Relaxed structures: Fm-3m Al(111) on P63/mmc Hf3Al3C5(0001)

4 cells of Al(111) on 3 of Hf3Al3C5(0001), with [1-10] along [1-100]; the film is strained by +2.0% and +2.0% in the plane and −1.4% along its normal. The learned potential PET-MAD placed the film on the substrate, for up to three pairs of terminations. DFT then relaxed up to 6 Å on each side of the interface, with the rest of the substrate held and the rest of the film rigid, and the same atoms of each slab alone.

The interface (Al33C15Hf9), relaxed in r2SCAN+rVV10:
57
Lattice="0 5.737 0 -4.9684 -2.8685 0 0 0 40.32" pbc="T T F"
Al -3.315 -0.002 7.267
Al -1.659 2.866 7.267
Al -0.003 5.735 7.267
C -1.659 0.953 7.487
C -3.315 3.822 7.487
C -0.003 3.822 7.487
Al -3.311 -1.911 9.447
Al -4.967 0.957 9.447
Al -1.655 0.957 9.447
C -3.312 0.001 10.357
C 0 0.001 10.357
C -1.656 2.869 10.357
Hf -1.657 -0.957 11.739
Hf -3.313 1.912 11.739
Hf -0.001 1.911 11.739
C -3.312 -1.912 13.035
C -1.656 0.956 13.035
C 0 3.825 13.035
Hf -4.968 -2.869 14.375
Hf -3.312 0 14.369
Hf -1.656 2.868 14.368
C -1.656 -0.956 15.732
C -3.311 1.912 15.732
C 0 1.912 15.732
Hf -4.968 0.95 16.997
Hf -1.661 0.96 16.995
Hf -3.306 3.828 16.996
C -3.311 0 18.432
C -1.656 2.869 18.432
C -4.967 2.868 18.514
Al -3.291 1.903 19.28
Al -0.002 1.93 19.278
Al -1.671 4.77 19.278
Al -4.944 2.849 21.64
Al -4.929 -0.029 21.806
Al -2.471 1.419 21.804
Al -2.463 4.306 21.811
Al -4.142 -1.466 24.065
Al -1.615 -0.037 24.063
Al -4.113 1.436 24.059
Al -1.629 2.853 24.05
Al -3.283 -0.014 26.36
Al -0.799 1.42 26.36
Al -3.283 2.855 26.36
Al -0.799 4.289 26.36
Al -4.939 -0.014 28.624
Al -2.455 1.42 28.624
Al -4.939 2.855 28.624
Al -2.455 4.289 28.624
Al -4.11 -1.449 30.885
Al -1.626 -0.015 30.885
Al -4.11 1.419 30.885
Al -1.626 2.854 30.885
Al -3.286 -0.01 33.177
Al -0.802 1.424 33.177
Al -3.286 2.859 33.177
Al -0.802 4.293 33.177

The strained slab of Fm-3m Al(111) alone (Al24), relaxed in r2SCAN+rVV10:
24
Lattice="0 5.737 0 -4.9684 -2.8685 0 0 0 25.6" pbc="T T F"
Al -4.935 -0.021 7.116
Al -2.451 1.413 7.116
Al -4.935 2.847 7.116
Al -2.451 4.282 7.116
Al -4.108 -1.448 9.407
Al -1.624 -0.014 9.407
Al -4.108 1.42 9.407
Al -1.624 2.855 9.407
Al -3.285 -0.011 11.667
Al -0.8 1.423 11.667
Al -3.285 2.858 11.667
Al -0.8 4.292 11.667
Al -4.941 -0.011 13.932
Al -2.457 1.423 13.932
Al -4.941 2.858 13.932
Al -2.457 4.292 13.932
Al -4.112 -1.446 16.193
Al -1.627 -0.012 16.193
Al -4.112 1.422 16.193
Al -1.627 2.857 16.193
Al -3.288 -0.007 18.484
Al -0.803 1.427 18.484
Al -3.288 2.862 18.484
Al -0.803 4.296 18.484

The interface (Al33C15Hf9), relaxed in r2SCAN+rVV10:
57
Lattice="0 5.737 0 -4.9684 -2.8685 0 0 0 40.32" pbc="T T F"
Al -4.964 -0.955 7.383
Al -3.308 1.913 7.383
Al -1.652 4.782 7.383
C -3.307 -0.001 7.92
C -4.963 2.868 7.92
C -1.651 2.868 7.92
Hf -3.313 -1.913 9.594
Hf -1.657 0.956 9.594
Hf -0.001 3.824 9.594
C -3.313 1.911 10.791
C -0.001 1.911 10.791
C -1.657 4.779 10.791
Hf -3.312 0 12.157
Hf 0 0 12.157
Hf -1.656 2.869 12.157
C -3.312 -1.912 13.513
C -1.656 0.956 13.513
C 0 3.825 13.513
Hf -1.655 -0.955 14.732
Hf -3.314 1.913 14.732
Hf 0 1.91 14.732
C -0.002 0 16.198
C -3.314 0.001 16.305
C -1.658 2.869 16.326
Al -3.366 -1.936 16.991
Al -1.61 0.922 16.992
Al -4.963 1.014 16.992
Al -1.657 2.868 18.821
Al -3.313 -0.001 18.858
C -1.664 0.962 19.012
C -3.303 3.827 19.009
C -0.003 3.814 19.012
Al 0 0 19.329
Al -2.86 -1.623 21.077
Al -4.932 0.413 21.082
Al -2.142 1.199 21.081
Al -0.003 0.002 21.986
Al -1.633 2.884 23.673
Al -4.056 -1.394 23.895
Al -1.714 0.048 23.906
Al -4.131 1.364 23.904
Al -3.292 0.016 26.163
Al -0.808 1.451 26.163
Al -3.292 2.885 26.163
Al -0.808 4.319 26.163
Al -4.948 -2.852 28.427
Al -2.464 -1.418 28.427
Al -4.948 0.016 28.427
Al -2.464 1.451 28.427
Al -4.119 -1.419 30.688
Al -1.635 0.016 30.688
Al -4.119 1.45 30.688
Al -1.635 2.884 30.688
Al -3.295 0.02 32.979
Al -0.811 1.455 32.979
Al -3.295 2.889 32.979
Al -0.811 4.323 32.979
